Relaxed surfaces of SiMn2Co3 (P-3m1)

Miller indices refer to the conventional cell with roughly a = 4.0 Å, c = 4.9 Å. A slab's termination, or an adsorbate's site, needn't be the most stable one. Unless it was free, the lattice is the bulk crystal's, which may come from another functional.

A (10-12) slab with C added as an adsorbate (1 C, 30 Co, 20 Mn and 10 Si atoms, net moment 100.5 μB), relaxed in r2SCAN with the first 36 atoms held:
61
Lattice="7.9328 0 0 0 8.4244 0 0 0 22.258" pbc="T T F"
Co 0 1.444 5.829
Co 3.966 1.444 5.829
Mn 1.983 8.353 5.842
Mn 5.95 8.353 5.842
Mn 1.983 2.883 5.894
Mn 5.95 2.883 5.894
Co 0 4.297 5.898
Co 3.966 4.297 5.898
Co 0 6.901 5.856
Co 3.966 6.901 5.856
Si 1.983 5.614 6.051
Si 5.95 5.614 6.051
Mn 0 0.03 7.837
Mn 3.966 0.03 7.837
Co 1.983 1.429 7.861
Co 5.95 1.429 7.861
Si 0 2.815 7.885
Si 3.966 2.815 7.885
Co 1.983 4.205 7.907
Co 5.95 4.205 7.907
Mn 0 5.622 7.903
Mn 3.966 5.622 7.903
Co 1.983 7.043 7.906
Co 5.95 7.043 7.906
Si 1.983 0.021 9.879
Si 5.95 0.021 9.879
Co 0 1.398 9.86
Co 3.966 1.398 9.86
Mn 1.983 2.8 9.855
Mn 5.95 2.8 9.855
Co 0 4.233 9.879
Co 3.966 4.233 9.879
Mn 1.983 5.665 9.903
Mn 5.95 5.665 9.903
Co 0 7.068 9.898
Co 3.966 7.068 9.898
Mn 0 2.86 11.819
Co 1.995 4.255 11.844
Co 5.938 4.255 11.844
Si 0 5.615 11.799
Mn 0 0.015 11.932
Mn 3.967 0.011 11.93
Co 1.976 1.429 11.872
Co 5.957 1.429 11.872
Mn 3.966 2.833 11.851
Si 3.966 5.648 11.875
Co 1.986 7.023 11.91
Co 5.947 7.024 11.91
Si 2 2.882 13.741
Si 5.933 2.882 13.741
Co 0 4.195 13.76
Co 3.967 4.156 13.833
Co 0 6.802 13.791
Co 3.966 1.562 13.896
Co 0 1.742 13.896
Mn 1.999 5.554 13.903
Mn 5.934 5.554 13.903
Co 3.967 7.008 13.916
Mn 1.991 0.095 13.966
Mn 5.942 0.095 13.966
C 0.001 0.023 14.29

A (10-12) slab with CO added as an adsorbate (1 C, 30 Co, 20 Mn, 1 O and 10 Si atoms, net moment 101.9 μB), relaxed in r2SCAN with the first 36 atoms held:
62
Lattice="7.9328 0 0 0 8.4244 0 0 0 22.258" pbc="T T F"
Co 0 1.444 5.829
Co 3.966 1.444 5.829
Mn 1.983 8.353 5.842
Mn 5.95 8.353 5.842
Mn 1.983 2.883 5.894
Mn 5.95 2.883 5.894
Co 0 4.297 5.898
Co 3.966 4.297 5.898
Co 0 6.901 5.856
Co 3.966 6.901 5.856
Si 1.983 5.614 6.051
Si 5.95 5.614 6.051
Mn 0 0.03 7.837
Mn 3.966 0.03 7.837
Co 1.983 1.429 7.861
Co 5.95 1.429 7.861
Si 0 2.815 7.885
Si 3.966 2.815 7.885
Co 1.983 4.205 7.907
Co 5.95 4.205 7.907
Mn 0 5.622 7.903
Mn 3.966 5.622 7.903
Co 1.983 7.043 7.906
Co 5.95 7.043 7.906
Si 1.983 0.021 9.879
Si 5.95 0.021 9.879
Co 0 1.398 9.86
Co 3.966 1.398 9.86
Mn 1.983 2.8 9.855
Mn 5.95 2.8 9.855
Co 0 4.233 9.879
Co 3.966 4.233 9.879
Mn 1.983 5.665 9.903
Mn 5.95 5.665 9.903
Co 0 7.068 9.898
Co 3.966 7.068 9.898
Mn 3.967 2.846 11.841
Si 3.967 5.639 11.848
Mn 0.001 0.01 11.926
Mn 3.967 0.02 11.891
Co 1.988 1.418 11.854
Co 5.947 1.418 11.854
Mn 0.001 2.84 11.857
Co 1.982 4.263 11.856
Co 5.952 4.263 11.856
Si 0 5.65 11.88
Co 1.986 7.035 11.895
Co 5.948 7.036 11.895
Si 1.977 2.848 13.708
Si 5.958 2.848 13.708
Co 3.967 1.575 13.847
Co 3.967 4.154 13.82
Mn 2.017 0.08 13.939
Mn 5.919 0.081 13.939
Co 0.001 1.545 13.898
Co 0.001 4.168 13.853
Mn 1.991 5.597 13.895
Mn 5.944 5.597 13.895
Co 0.001 7.026 13.911
Co 3.968 7.001 13.858
C 3.965 6.683 15.549
O 3.965 6.504 16.697

A (10-12) slab with CO added as an adsorbate (1 C, 30 Co, 20 Mn, 1 O and 10 Si atoms, net moment 103.1 μB), relaxed in r2SCAN with the first 36 atoms held:
62
Lattice="7.9328 0 0 0 8.4244 0 0 0 22.258" pbc="T T F"
Co 0 1.444 5.829
Co 3.966 1.444 5.829
Mn 1.983 8.353 5.842
Mn 5.95 8.353 5.842
Mn 1.983 2.883 5.894
Mn 5.95 2.883 5.894
Co 0 4.297 5.898
Co 3.966 4.297 5.898
Co 0 6.901 5.856
Co 3.966 6.901 5.856
Si 1.983 5.614 6.051
Si 5.95 5.614 6.051
Mn 0 0.03 7.837
Mn 3.966 0.03 7.837
Co 1.983 1.429 7.861
Co 5.95 1.429 7.861
Si 0 2.815 7.885
Si 3.966 2.815 7.885
Co 1.983 4.205 7.907
Co 5.95 4.205 7.907
Mn 0 5.622 7.903
Mn 3.966 5.622 7.903
Co 1.983 7.043 7.906
Co 5.95 7.043 7.906
Si 1.983 0.021 9.879
Si 5.95 0.021 9.879
Co 0 1.398 9.86
Co 3.966 1.398 9.86
Mn 1.983 2.8 9.855
Mn 5.95 2.8 9.855
Co 0 4.233 9.879
Co 3.966 4.233 9.879
Mn 1.983 5.665 9.903
Mn 5.95 5.665 9.903
Co 0 7.068 9.898
Co 3.966 7.068 9.898
Mn 0.002 2.845 11.842
Si 7.931 5.652 11.831
Mn 0.001 0.013 11.913
Mn 3.963 0.014 11.923
Co 1.982 1.422 11.854
Co 5.952 1.422 11.852
Mn 3.966 2.845 11.858
Co 1.985 4.262 11.857
Co 5.95 4.266 11.865
Si 3.966 5.651 11.88
Co 1.983 7.031 11.892
Co 5.949 7.036 11.907
Si 1.976 2.848 13.718
Si 5.962 2.845 13.708
Mn 1.971 0.094 13.942
Mn 5.96 0.111 13.925
Co 0.007 1.571 13.874
Co 3.956 1.56 13.895
Co 0.02 4.203 13.875
Co 3.971 4.158 13.886
Mn 2.005 5.595 13.868
Mn 5.913 5.596 13.895
Co 0.029 6.988 13.92
Co 3.956 7.041 13.923
C 0.296 5.58 15.218
O 0.105 5.551 16.39

A (10-12) slab with CO added as an adsorbate (1 C, 30 Co, 20 Mn, 1 O and 10 Si atoms, net moment 101.9 μB), relaxed in r2SCAN with the first 36 atoms held:
62
Lattice="7.9328 0 0 0 8.4244 0 0 0 22.258" pbc="T T F"
Co 0 1.444 5.829
Co 3.966 1.444 5.829
Mn 1.983 8.353 5.842
Mn 5.95 8.353 5.842
Mn 1.983 2.883 5.894
Mn 5.95 2.883 5.894
Co 0 4.297 5.898
Co 3.966 4.297 5.898
Co 0 6.901 5.856
Co 3.966 6.901 5.856
Si 1.983 5.614 6.051
Si 5.95 5.614 6.051
Mn 0 0.03 7.837
Mn 3.966 0.03 7.837
Co 1.983 1.429 7.861
Co 5.95 1.429 7.861
Si 0 2.815 7.885
Si 3.966 2.815 7.885
Co 1.983 4.205 7.907
Co 5.95 4.205 7.907
Mn 0 5.622 7.903
Mn 3.966 5.622 7.903
Co 1.983 7.043 7.906
Co 5.95 7.043 7.906
Si 1.983 0.021 9.879
Si 5.95 0.021 9.879
Co 0 1.398 9.86
Co 3.966 1.398 9.86
Mn 1.983 2.8 9.855
Mn 5.95 2.8 9.855
Co 0 4.233 9.879
Co 3.966 4.233 9.879
Mn 1.983 5.665 9.903
Mn 5.95 5.665 9.903
Co 0 7.068 9.898
Co 3.966 7.068 9.898
Co 1.983 1.425 11.849
Mn 3.97 2.844 11.849
Mn 7.929 2.844 11.849
Co 1.983 4.259 11.845
Mn 3.969 0.011 11.919
Mn 7.93 0.011 11.919
Co 5.95 1.416 11.858
Co 5.95 4.27 11.857
Si 0 5.651 11.88
Si 3.966 5.651 11.88
Co 1.983 7.042 11.868
Co 5.95 7.036 11.919
Si 1.983 2.854 13.708
Si 5.95 2.854 13.705
Co 3.968 4.17 13.836
Co 7.932 4.17 13.836
Mn 1.983 5.581 13.823
Mn 1.983 0.111 13.882
Mn 5.95 0.077 13.943
Co 3.968 1.564 13.877
Co 7.931 1.564 13.877
Mn 5.95 5.62 13.903
Co 0.103 7.022 13.951
Co 3.864 7.022 13.951
C 1.983 6.991 15.254
O 1.983 7.054 16.439

A (10-12) slab (30 Co, 20 Mn and 10 Si atoms, net moment 103.8 μB), relaxed in r2SCAN with the first 36 atoms held:
60
Lattice="7.9328 0 0 0 8.4244 0 0 0 22.258" pbc="T T F"
Co 0 1.444 5.829
Co 3.966 1.444 5.829
Mn 1.983 8.353 5.842
Mn 5.95 8.353 5.842
Mn 1.983 2.883 5.894
Mn 5.95 2.883 5.894
Co 0 4.297 5.898
Co 3.966 4.297 5.898
Co 0 6.901 5.856
Co 3.966 6.901 5.856
Si 1.983 5.614 6.051
Si 5.95 5.614 6.051
Mn 0 0.03 7.837
Mn 3.966 0.03 7.837
Co 1.983 1.429 7.861
Co 5.95 1.429 7.861
Si 0 2.815 7.885
Si 3.966 2.815 7.885
Co 1.983 4.205 7.907
Co 5.95 4.205 7.907
Mn 0 5.622 7.903
Mn 3.966 5.622 7.903
Co 1.983 7.043 7.906
Co 5.95 7.043 7.906
Si 1.983 0.021 9.879
Si 5.95 0.021 9.879
Co 0 1.398 9.86
Co 3.966 1.398 9.86
Mn 1.983 2.8 9.855
Mn 5.95 2.8 9.855
Co 0 4.233 9.879
Co 3.966 4.233 9.879
Mn 1.983 5.665 9.903
Mn 5.95 5.665 9.903
Co 0 7.068 9.898
Co 3.966 7.068 9.898
Co 1.984 4.26 11.849
Co 5.95 4.26 11.849
Mn 0.001 0.011 11.92
Mn 3.967 0.012 11.92
Co 1.984 1.423 11.852
Co 5.95 1.423 11.852
Mn 0.001 2.844 11.854
Mn 3.967 2.844 11.854
Si 0 5.65 11.872
Si 3.967 5.649 11.871
Co 1.984 7.036 11.896
Co 5.95 7.036 11.895
Si 1.984 2.851 13.71
Si 5.951 2.851 13.71
Mn 1.986 0.11 13.915
Mn 5.95 0.11 13.915
Co 0.001 1.561 13.899
Co 3.967 1.562 13.898
Co 0.001 4.171 13.855
Co 3.967 4.171 13.856
Mn 1.983 5.582 13.861
Mn 5.952 5.582 13.861
Co 0.001 7.021 13.925
Co 3.968 7.018 13.922
